Relaxed point defects in Ge5Te2S8 (I-4)

Each is one defect in a periodic cell, named by the atoms that it adds and removes. Nearby atoms may have rearranged, and its site needn't be the most stable one. Unless it was free, the lattice is the bulk crystal's, which may come from another functional.

One Ge vacancy (Ge19S32Te8), relaxed in r2SCAN:
59
Lattice="-6.5806 -6.5806 -4.6298 -6.5806 -19.7417 -4.6298 -19.7417 -6.5806 4.6298" pbc="T T T"
Ge -19.56 -26.308 -6.913
Ge -11.898 -23.708 -6.678
S -15.152 -20.586 -5.891
S -10.978 -19.015 -5.915
S -17.677 -25.854 -5.811
S -8.61 -13.53 -5.81
S -21.401 -26.711 -5.74
S -12.443 -15.483 -5.662
Ge -22.217 -24.925 -4.656
Ge -11.608 -17.275 -4.681
Ge -19.719 -19.778 -4.587
Ge -14.511 -22.237 -4.539
Ge -9.204 -11.762 -4.548
S -28.707 -27.013 -3.752
S -24.061 -25.795 -3.818
S -9.783 -16.462 -3.647
S -16.374 -22.907 -3.486
S -12.654 -21.579 -3.455
S -13.407 -17.932 -3.512
S -10.92 -12.68 -3.453
S -15.288 -13.51 -3.442
S -7.407 -11.022 -3.424
S -20.601 -24.279 -3.282
Te -21.881 -20.291 -3.305
Te -17.568 -19.157 -3.34
S -5.903 -15.355 -3.333
Te -5.21 -6.275 -3.214
Te -7.935 -6.82 -3.112
Ge -28.988 -25.088 -2.646
Ge -10.378 -14.63 -2.454
Ge -15.889 -11.631 -2.354
Ge -18.235 -16.97 -2.205
Ge -21.287 -22.481 -2.13
Ge -7.803 -9.205 -2.115
Te -26.63 -24.946 -1.597
Te -12.576 -15.297 -1.324
S -21.936 -14 -1.29
S -17.777 -12.23 -1.282
S -20.193 -17.477 -1.206
S -24.643 -19.467 -1.15
Te -13.74 -11.001 -1.131
S -23.167 -23.105 -1.041
S -19.405 -21.929 -1.025
S -16.363 -16.483 -1.046
S -9.676 -9.678 -0.971
S -3.407 -3.387 -1.007
S -7.146 -4.343 -0.817
Ge -21.186 -15.775 -0.152
Ge -23.967 -21.282 -0.006
Ge -18.507 -10.539 -0.021
Ge -10.409 -7.838 0.081
S -22.985 -16.624 0.886
S -19.492 -15.05 1.131
S -16.689 -9.838 1.079
S -20.262 -11.276 1.176
S -12.168 -8.525 1.275
Ge -17.166 -7.883 2.06
Ge -19.909 -13.183 2.281
Te -19.529 -7.935 3.114
